Relaxed surfaces of Hf2Sn (P63/mmc)

Miller indices refer to the conventional cell with roughly a = 5.0 Å, c = 6.0 Å. A slab's termination, or an adsorbate's site, needn't be the most stable one. Unless it was free, the lattice is the bulk crystal's, which may come from another functional.

A (11-20) slab (20 Hf and 10 Sn atoms), relaxed in r2SCAN:
30
Lattice="5.919 0 0 0 8.6532 0 0 0 24.9919" pbc="T T F"
Sn 1.48 1.655 7.182
Sn 4.439 6.998 7.182
Hf 4.439 1.28 7.518
Hf 1.48 7.373 7.518
Hf 0 4.327 7.678
Hf 2.959 4.327 7.678
Hf 0 0 9.916
Hf 2.959 0 9.916
Sn 4.439 2.843 9.975
Hf 1.48 2.865 9.993
Sn 1.48 5.811 9.975
Hf 4.439 5.788 9.993
Sn 1.48 1.414 12.496
Hf 4.439 1.47 12.496
Hf 0 4.327 12.496
Hf 2.959 4.327 12.496
Hf 1.48 7.183 12.496
Sn 4.439 7.239 12.496
Sn 4.439 2.843 15.017
Hf 1.48 2.865 14.999
Sn 1.48 5.811 15.017
Hf 4.439 5.788 14.999
Hf 0 0 15.076
Hf 2.959 0 15.076
Hf 0 4.327 17.314
Hf 2.959 4.327 17.314
Hf 4.439 1.28 17.473
Hf 1.48 7.373 17.473
Sn 1.48 1.655 17.809
Sn 4.439 6.998 17.809

A (21-30) slab (56 Hf and 28 Sn atoms), relaxed in r2SCAN:
84
Lattice="5.919 0 0 0 26.4361 0 0 0 26.4472" pbc="T T F"
Hf 3.077 26.192 7.769
Hf 5.801 26.192 7.769
Sn 1.48 23.6 7.851
Sn 1.48 10.362 8.119
Sn 4.439 7.126 8.203
Sn 4.439 20.381 8.239
Hf 4.439 23.327 8.151
Hf 4.439 10.003 8.266
Hf 1.48 20.814 8.618
Hf 1.48 7.565 8.676
Sn 1.48 2.079 9.103
Hf 2.964 4.748 9.299
Hf 5.914 4.748 9.299
Sn 1.48 15.295 9.252
Hf 2.963 17.954 9.337
Hf 5.916 17.954 9.337
Hf 4.439 1.855 9.682
Hf 4.439 15.067 9.746
Hf 1.48 12.495 10.06
Sn 4.439 12.212 10.183
Hf 1.48 25.655 10.172
Sn 4.439 25.386 10.282
Hf 0.007 22.626 10.722
Hf 2.952 22.626 10.722
Hf 2.962 9.401 10.768
Hf 5.917 9.401 10.768
Hf 4.439 6.675 11.278
Sn 1.48 19.822 11.33
Hf 4.439 19.881 11.282
Sn 1.48 6.555 11.388
Hf 1.48 3.622 11.759
Sn 4.439 3.803 11.867
Hf 1.48 16.935 11.856
Sn 4.439 16.998 11.906
Hf 2.962 14.176 12.316
Hf 5.916 14.176 12.316
Hf 2.976 0.937 12.357
Hf 5.902 0.937 12.357
Sn 1.48 11.373 12.826
Hf 4.439 11.307 12.95
Sn 1.48 24.561 12.9
Hf 4.439 24.526 12.994
Hf 1.48 8.52 13.498
Hf 1.48 21.737 13.453
Sn 4.439 21.702 13.547
Sn 4.439 8.454 13.621
Hf 0.003 5.651 14.131
Hf 2.957 5.651 14.131
Hf 0.017 18.891 14.09
Hf 2.943 18.891 14.09
Sn 1.48 2.829 14.541
Hf 4.439 2.892 14.591
Sn 1.48 16.024 14.58
Hf 4.439 16.205 14.689
Sn 4.439 0.005 15.117
Sn 4.439 13.272 15.059
Hf 1.48 13.152 15.17
Hf 1.48 26.382 15.165
Hf 0.002 10.426 15.679
Hf 2.957 10.426 15.679
Hf 2.967 23.637 15.725
Hf 5.912 23.637 15.725
Sn 1.48 20.877 16.165
Sn 1.48 7.615 16.264
Hf 4.439 20.608 16.276
Hf 4.439 7.332 16.387
Hf 1.48 4.76 16.701
Hf 1.48 17.972 16.765
Hf 0.003 1.873 17.11
Hf 2.956 1.873 17.11
Hf 0.005 15.079 17.149
Hf 2.955 15.079 17.149
Sn 4.439 4.532 17.195
Sn 4.439 17.748 17.344
Hf 4.439 12.263 17.771
Hf 4.439 25.449 17.829
Hf 1.48 9.824 18.181
Sn 1.48 12.701 18.244
Sn 1.48 25.882 18.208
Sn 4.439 9.465 18.328
Hf 1.48 22.937 18.297
Sn 4.439 22.663 18.596
Hf 0.118 20.071 18.678
Hf 2.841 20.071 18.678

A (10-10) slab (32 Hf and 16 Sn atoms), relaxed in r2SCAN:
48
Lattice="5.919 0 0 0 9.9919 0 0 0 32.3065" pbc="T T F"
Hf 3.053 0 7.88
Hf 5.826 0 7.88
Sn 1.48 2.533 8.602
Sn 1.48 7.459 8.602
Hf 4.439 2.526 9.044
Hf 4.439 7.466 9.044
Hf 1.48 4.996 10.166
Hf 1.48 0 10.377
Sn 4.439 4.996 10.444
Sn 4.439 0 10.52
Hf 2.967 2.505 11.788
Hf 5.911 2.505 11.788
Hf 2.967 7.487 11.788
Hf 5.911 7.487 11.788
Sn 1.48 4.996 13.123
Sn 1.48 0 13.284
Hf 4.439 4.996 13.31
Hf 4.439 0 13.355
Hf 1.48 2.533 14.677
Sn 4.439 2.508 14.737
Hf 1.48 7.459 14.677
Sn 4.439 7.484 14.737
Hf 0.004 4.996 16.136
Hf 2.955 4.996 16.136
Hf 2.964 0 16.17
Hf 5.915 0 16.17
Sn 1.48 2.488 17.569
Hf 4.439 2.463 17.63
Sn 1.48 7.504 17.569
Hf 4.439 7.529 17.63
Hf 1.48 0 18.996
Hf 1.48 4.996 18.951
Sn 4.439 4.996 19.022
Sn 4.439 0 19.184
Hf 0.008 2.491 20.518
Hf 2.952 2.491 20.518
Hf 0.008 7.501 20.518
Hf 2.952 7.501 20.518
Sn 1.48 4.996 21.787
Sn 1.48 0 21.863
Hf 4.439 4.996 21.93
Hf 4.439 0 22.141
Hf 1.48 2.47 23.263
Hf 1.48 7.522 23.263
Sn 4.439 2.463 23.705
Sn 4.439 7.529 23.705
Hf 0.093 4.996 24.426
Hf 2.866 4.996 24.426

A (0001) slab (12 Hf and 6 Sn atoms), relaxed in r2SCAN with the first 9 atoms held:
18
Lattice="4.9959 0 0 -2.498 4.3266 0 0 0 31.2771" pbc="T T F"
Hf 0 0 11.939
Hf 2.498 1.442 13.419
Sn 0 2.884 13.419
Hf 0 0 14.899
Sn 2.498 1.442 16.378
Hf 0 2.884 16.378
Hf 0 0 17.858
Hf 2.498 1.442 19.338
Sn 0 2.884 19.338
Sn 0 2.884 7.355
Hf 2.498 1.442 7.638
Hf 0 0 8.995
Hf 0 2.884 10.416
Sn 2.498 1.442 10.495
Hf 0 0 20.785
Hf 0 2.884 22.177
Sn 2.498 1.442 22.66
Hf 0 0 23.552
